Relaxed structures from a DFT study of thiophene adsorbed on Si(100)-(2×1), with one H on each dimer atom

They can include metastable forms and reference structures, such as a clean host or a free molecule. Learned potentials proposed many of the starting structures, and made any amorphous part.

A slab (C4H28SSi56), relaxed in r2SCAN+rVV10 with the first 32 atoms held:
89
Lattice="10.8715 0 0 0 10.8715 0 0 0 31" pbc="T T F"
H 0.806 0.806 5.006
H 6.239 0.804 5
H 1.912 1.912 5.006
H 7.35 1.914 5
H 3.524 3.524 5.006
H 8.957 3.522 5
H 4.63 4.63 5.006
H 10.068 4.632 5
H 0.804 6.239 5
H 6.242 6.242 5.006
H 7.348 7.348 5.006
H 1.914 7.35 5
H 3.522 8.957 5
H 8.959 8.959 5.006
H 4.632 10.068 5
H 10.066 10.066 5.006
Si 0 0 5.928
Si 5.436 0 5.928
Si 2.718 2.718 5.928
Si 8.154 2.718 5.928
Si 0 5.436 5.928
Si 5.436 5.436 5.928
Si 2.718 8.154 5.928
Si 8.154 8.154 5.928
Si 4.077 1.359 7.287
Si 9.513 1.359 7.287
Si 1.359 4.077 7.287
Si 6.795 4.077 7.287
Si 4.077 6.795 7.287
Si 9.513 6.795 7.287
Si 1.359 9.513 7.287
Si 6.795 9.513 7.287
Si 8.13 0.023 8.643
Si 5.459 2.693 8.642
Si 10.849 2.741 8.644
Si 8.177 5.414 8.644
Si 2.695 5.459 8.643
Si 0.023 8.131 8.643
Si 5.413 8.178 8.645
Si 2.742 10.848 8.644
Si 1.361 1.36 9.918
Si 4.077 4.075 9.915
Si 6.795 6.796 9.92
Si 9.511 9.511 9.917
Si 6.791 1.355 10.084
Si 9.512 4.078 10.083
Si 1.361 6.798 10.082
Si 4.077 9.514 10.087
Si 2.721 2.718 11.235
Si 5.435 5.433 11.229
Si 8.151 8.158 11.238
Si 0 10.87 11.229
Si 8.149 2.716 11.477
Si 0.002 5.44 11.48
Si 2.72 8.154 11.488
Si 5.435 10.869 11.494
Si 9.584 1.283 12.714
Si 4.002 1.438 12.734
Si 1.437 4.008 12.721
Si 6.717 4.149 12.719
Si 4.159 6.716 12.723
Si 9.439 6.871 12.723
Si 6.866 9.432 12.74
Si 1.281 9.59 12.727
Si 2.192 0.525 13.933
Si 0.493 2.224 13.929
Si 4.93 3.229 13.949
Si 3.226 4.932 13.945
Si 7.653 5.933 13.935
Si 5.951 7.629 13.948
Si 10.362 8.663 13.945
Si 8.662 10.369 13.942
H 2.53 0.18 15.344
H 0.117 2.594 15.327
H 5.312 2.859 15.344
H 2.847 5.313 15.338
H 8.031 5.553 15.329
H 5.578 7.952 15.349
H 10.741 8.288 15.341
H 8.301 10.767 15.335
S 5.001 10.443 16.706
H 2.875 9.249 16.791
C 3.898 9.203 17.128
C 6.281 9.679 17.545
H 7.261 10.13 17.565
C 4.501 8.238 17.887
C 5.871 8.511 18.126
H 3.982 7.364 18.255
H 6.526 7.872 18.703

A slab (C4H28SSi56), relaxed in r2SCAN+rVV10 with the first 32 atoms held:
89
Lattice="10.8715 0 0 0 10.8715 0 0 0 31" pbc="T T F"
H 0.806 0.806 5.006
H 6.239 0.804 5
H 1.912 1.912 5.006
H 7.35 1.914 5
H 3.524 3.524 5.006
H 8.957 3.522 5
H 4.63 4.63 5.006
H 10.068 4.632 5
H 0.804 6.239 5
H 6.242 6.242 5.006
H 7.348 7.348 5.006
H 1.914 7.35 5
H 3.522 8.957 5
H 8.959 8.959 5.006
H 4.632 10.068 5
H 10.066 10.066 5.006
Si 0 0 5.928
Si 5.436 0 5.928
Si 2.718 2.718 5.928
Si 8.154 2.718 5.928
Si 0 5.436 5.928
Si 5.436 5.436 5.928
Si 2.718 8.154 5.928
Si 8.154 8.154 5.928
Si 4.077 1.359 7.287
Si 9.513 1.359 7.287
Si 1.359 4.077 7.287
Si 6.795 4.077 7.287
Si 4.077 6.795 7.287
Si 9.513 6.795 7.287
Si 1.359 9.513 7.287
Si 6.795 9.513 7.287
Si 8.13 0.025 8.644
Si 5.46 2.695 8.645
Si 10.847 2.741 8.643
Si 8.177 5.412 8.643
Si 2.696 5.459 8.644
Si 0.024 8.132 8.644
Si 5.413 8.177 8.643
Si 2.741 10.849 8.643
Si 1.357 1.36 9.916
Si 4.079 4.078 9.92
Si 6.794 6.794 9.917
Si 9.514 9.516 9.917
Si 6.796 1.361 10.087
Si 9.509 4.074 10.084
Si 1.361 6.795 10.083
Si 4.08 9.515 10.083
Si 0 0.004 11.236
Si 2.716 2.718 11.229
Si 5.441 5.434 11.239
Si 8.152 8.156 11.227
Si 5.436 0.004 11.487
Si 8.152 2.718 11.495
Si -0.001 5.433 11.477
Si 2.722 8.156 11.481
Si 9.591 1.285 12.735
Si 3.999 1.442 12.724
Si 1.432 4.001 12.72
Si 6.715 4.149 12.741
Si 4.154 6.721 12.723
Si 9.437 6.87 12.71
Si 6.872 9.436 12.725
Si 1.29 9.592 12.722
Si 2.215 0.509 13.944
Si 0.512 2.213 13.949
Si 3.216 4.936 13.936
Si 7.653 5.947 13.938
Si 5.946 7.646 13.943
Si 10.376 8.649 13.93
Si 8.676 10.348 13.935
Si 4.912 3.233 13.951
H 2.595 0.13 15.338
H 0.143 2.595 15.344
H 2.835 5.315 15.33
H 8.058 5.592 15.33
H 5.572 8.025 15.34
H 10.746 8.27 15.327
H 8.325 10.689 15.344
H 5.236 2.857 15.352
S 7.776 2.354 16.689
H 6.572 0.241 16.87
C 6.541 1.274 17.177
C 7.044 3.665 17.508
H 7.502 4.64 17.489
C 5.601 1.906 17.942
C 5.889 3.281 18.133
H 4.733 1.405 18.35
H 5.271 3.958 18.706

A slab (C4H28SSi56), relaxed in r2SCAN+rVV10 with the first 32 atoms held:
89
Lattice="10.8715 0 0 0 10.8715 0 0 0 31" pbc="T T F"
H 0.806 0.806 5.006
H 6.239 0.804 5
H 1.912 1.912 5.006
H 7.35 1.914 5
H 3.524 3.524 5.006
H 8.957 3.522 5
H 4.63 4.63 5.006
H 10.068 4.632 5
H 0.804 6.239 5
H 6.242 6.242 5.006
H 7.348 7.348 5.006
H 1.914 7.35 5
H 3.522 8.957 5
H 8.959 8.959 5.006
H 4.632 10.068 5
H 10.066 10.066 5.006
Si 0 0 5.928
Si 5.436 0 5.928
Si 2.718 2.718 5.928
Si 8.154 2.718 5.928
Si 0 5.436 5.928
Si 5.436 5.436 5.928
Si 2.718 8.154 5.928
Si 8.154 8.154 5.928
Si 4.077 1.359 7.287
Si 9.513 1.359 7.287
Si 1.359 4.077 7.287
Si 6.795 4.077 7.287
Si 4.077 6.795 7.287
Si 9.513 6.795 7.287
Si 1.359 9.513 7.287
Si 6.795 9.513 7.287
Si 8.131 0.024 8.644
Si 5.459 2.696 8.644
Si 10.848 2.741 8.643
Si 8.176 5.412 8.644
Si 2.696 5.459 8.644
Si 0.025 8.13 8.643
Si 5.413 8.176 8.644
Si 2.742 10.846 8.643
Si 1.359 1.356 9.914
Si 4.079 4.079 9.92
Si 6.793 6.793 9.92
Si 9.515 9.513 9.915
Si 6.795 1.361 10.084
Si 9.511 4.077 10.084
Si 1.361 6.795 10.086
Si 4.077 9.51 10.085
Si 0 0.001 11.233
Si 2.718 2.714 11.226
Si 5.433 5.44 11.242
Si 8.158 8.152 11.228
Si 5.436 0 11.482
Si 8.152 2.72 11.489
Si 0 5.434 11.483
Si 2.72 8.152 11.49
Si 9.591 1.284 12.727
Si 4.001 1.436 12.721
Si 1.44 3.998 12.714
Si 6.715 4.155 12.733
Si 4.149 6.716 12.743
Si 9.437 6.87 12.724
Si 6.875 9.436 12.716
Si 1.283 9.59 12.725
Si 2.212 0.51 13.941
Si 0.511 2.215 13.941
Si 4.922 3.225 13.947
Si 7.649 5.945 13.949
Si 5.95 7.653 13.943
Si 10.365 8.66 13.943
Si 8.661 10.363 13.941
Si 3.213 4.924 13.956
H 2.591 0.133 15.336
H 0.137 2.595 15.336
H 5.313 2.819 15.329
H 2.78 5.292 15.331
H 8.037 5.572 15.342
H 5.597 8.068 15.332
H 10.742 8.283 15.338
H 8.279 10.738 15.335
S 5.082 5.658 17.271
H 3.954 7.819 17.299
C 3.813 6.775 17.53
H 4.545 3.352 17.85
C 4.133 4.348 17.827
C 2.699 6.157 18.026
C 2.883 4.761 18.196
H 1.782 6.681 18.257
H 2.123 4.09 18.573

A slab (C4H28SSi56), relaxed in r2SCAN+rVV10 with the first 32 atoms held:
89
Lattice="10.8715 0 0 0 10.8715 0 0 0 31" pbc="T T F"
H 0.806 0.806 5.006
H 6.239 0.804 5
H 1.912 1.912 5.006
H 7.35 1.914 5
H 3.524 3.524 5.006
H 8.957 3.522 5
H 4.63 4.63 5.006
H 10.068 4.632 5
H 0.804 6.239 5
H 6.242 6.242 5.006
H 7.348 7.348 5.006
H 1.914 7.35 5
H 3.522 8.957 5
H 8.959 8.959 5.006
H 4.632 10.068 5
H 10.066 10.066 5.006
Si 0 0 5.928
Si 5.436 0 5.928
Si 2.718 2.718 5.928
Si 8.154 2.718 5.928
Si 0 5.436 5.928
Si 5.436 5.436 5.928
Si 2.718 8.154 5.928
Si 8.154 8.154 5.928
Si 4.077 1.359 7.287
Si 9.513 1.359 7.287
Si 1.359 4.077 7.287
Si 6.795 4.077 7.287
Si 4.077 6.795 7.287
Si 9.513 6.795 7.287
Si 1.359 9.513 7.287
Si 6.795 9.513 7.287
Si 8.129 0.023 8.642
Si 5.459 2.694 8.643
Si 10.849 2.741 8.644
Si 8.177 5.413 8.644
Si 2.695 5.46 8.642
Si 0.024 8.131 8.643
Si 5.413 8.177 8.645
Si 2.742 10.848 8.645
Si 1.36 1.36 9.92
Si 4.077 4.077 9.915
Si 6.796 6.796 9.919
Si 9.511 9.513 9.915
Si 6.791 1.355 10.083
Si 9.514 4.077 10.084
Si 1.363 6.798 10.082
Si 4.078 9.513 10.087
Si 2.722 2.719 11.235
Si 5.436 5.434 11.232
Si 8.155 8.156 11.235
Si 10.87 10.87 11.23
Si 5.434 0 11.493
Si 8.151 2.713 11.478
Si 0.005 5.439 11.479
Si 2.719 8.156 11.489
Si 9.585 1.282 12.72
Si 3.996 1.435 12.735
Si 1.436 4.005 12.721
Si 6.718 4.146 12.719
Si 4.155 6.717 12.727
Si 9.446 6.874 12.72
Si 6.875 9.438 12.733
Si 1.283 9.595 12.727
Si 2.195 0.52 13.944
Si 0.498 2.22 13.933
Si 4.931 3.224 13.948
Si 3.227 4.927 13.945
Si 7.663 5.928 13.929
Si 5.964 7.627 13.931
Si 10.369 8.662 13.947
Si 8.665 10.366 13.95
H 2.523 0.162 15.346
H 0.12 2.598 15.328
H 5.317 2.854 15.343
H 2.849 5.307 15.341
H 8.033 5.555 15.327
H 5.625 7.966 15.342
H 10.746 8.281 15.341
H 8.292 10.747 15.344
H 3.65 8.124 16.578
S 4.834 10.244 16.826
C 3.567 9.107 17.013
C 3.987 0.562 17.716
C 2.532 9.632 17.737
H 4.426 1.534 17.875
H 1.63 9.079 17.965
C 2.772 0.097 18.141
H 2.077 0.691 18.72

A slab (C4H28SSi56), relaxed in r2SCAN+rVV10 with the first 32 atoms held:
89
Lattice="10.8715 0 0 0 10.8715 0 0 0 31" pbc="T T F"
H 0.806 0.806 5.006
H 6.239 0.804 5
H 1.912 1.912 5.006
H 7.35 1.914 5
H 3.524 3.524 5.006
H 8.957 3.522 5
H 4.63 4.63 5.006
H 10.068 4.632 5
H 0.804 6.239 5
H 6.242 6.242 5.006
H 7.348 7.348 5.006
H 1.914 7.35 5
H 3.522 8.957 5
H 8.959 8.959 5.006
H 4.632 10.068 5
H 10.066 10.066 5.006
Si 0 0 5.928
Si 5.436 0 5.928
Si 2.718 2.718 5.928
Si 8.154 2.718 5.928
Si 0 5.436 5.928
Si 5.436 5.436 5.928
Si 2.718 8.154 5.928
Si 8.154 8.154 5.928
Si 4.077 1.359 7.287
Si 9.513 1.359 7.287
Si 1.359 4.077 7.287
Si 6.795 4.077 7.287
Si 4.077 6.795 7.287
Si 9.513 6.795 7.287
Si 1.359 9.513 7.287
Si 6.795 9.513 7.287
Si 8.129 0.024 8.646
Si 5.461 2.69 8.64
Si 10.85 2.736 8.647
Si 8.174 5.426 8.648
Si 2.691 5.458 8.641
Si 0.018 8.13 8.644
Si 5.436 8.168 8.641
Si 2.729 10.856 8.643
Si 1.338 1.346 9.944
Si 4.077 4.072 9.905
Si 9.502 9.507 9.923
Si 6.821 6.814 9.957
Si 4.092 9.516 10.039
Si 6.799 1.362 10.088
Si 9.513 4.085 10.07
Si 1.347 6.788 10.081
Si 2.712 2.721 11.228
Si 5.443 5.423 11.217
Si 8.179 8.185 11.308
Si 10.839 10.843 11.267
Si 2.749 8.153 11.417
Si 8.162 2.737 11.474
Si 10.849 5.435 11.495
Si 5.425 10.864 11.463
Si 9.577 1.3 12.736
Si 4.011 1.444 12.706
Si 1.43 4.001 12.724
Si 6.725 4.163 12.728
Si 4.145 6.708 12.674
Si 1.338 9.566 12.669
Si 9.44 6.868 12.793
Si 6.829 9.449 12.757
Si 2.233 0.496 13.911
Si 0.523 2.199 13.943
Si 4.928 3.233 13.932
Si 3.226 4.935 13.921
Si 5.881 7.638 13.948
Si 7.609 5.956 13.984
Si 0.038 8.207 14.066
Si 8.167 10.858 14.088
H 7.212 0.953 14.715
H 1.01 7.244 14.671
H 2.61 0.112 15.307
H 0.164 2.559 15.349
H 5.288 2.858 15.331
H 2.868 5.324 15.318
H 5.339 7.975 15.292
H 7.956 5.55 15.378
C 10.358 9.293 15.572
H 0.292 10.035 15.624
C 9.014 10.046 15.601
H 9.135 0.007 16.309
S 7.838 8.901 16.423
C 10.362 8.412 16.786
H 0.407 7.981 17.168
C 9.153 8.116 17.269
H 8.926 7.431 18.074
